Relaxed structures from a DFT study of gaseous ZrMeF3; name: trifluoro(methyl)zirconium

They can include metastable forms and fragments. An ion may have rearranged or come apart. Learned potentials proposed many of the starting structures.

The neutral form of ZrMeF3 (1 C, 3 F, 3 H and 1 Zr atoms, singlet), relaxed in ωB97X-D3(BJ):
8
pbc="F F F"
Zr -0.524 0.659 0.617
C 0.583 -0.729 -0.687
H 1.608 -0.382 -0.857
H 0.095 -0.827 -1.664
H 0.636 -1.728 -0.238
F -2.213 -0.151 0.962
F -0.694 2.3 -0.337
F 0.509 0.858 2.205

The cation of ZrMeF3 (1 C, 3 F, 3 H and 1 Zr atoms, charge +1, doublet), relaxed in ωB97X-D3(BJ):
8
pbc="F F F"
Zr -0.564 0.706 0.676
C 0.697 -0.876 -0.832
H 1.697 -0.492 -0.623
H 0.198 -0.57 -1.754
H 0.37 -1.791 -0.335
F -2.139 -0.175 1.112
F -0.822 2.219 -0.369
F 0.564 0.979 2.126

The anion of ZrMeF3 (1 C, 3 F, 3 H and 1 Zr atoms, charge -1, doublet), relaxed in ωB97X-D3(BJ):
8
pbc="F F F"
Zr -0.26 0.943 0.495
C 0.312 -0.996 -0.583
H -0.541 -1.571 -0.964
H 0.907 -0.68 -1.46
H 0.946 -1.669 0.008
F -1.641 1.42 -0.857
F -1.299 1.341 2.146
F 1.577 1.212 1.215
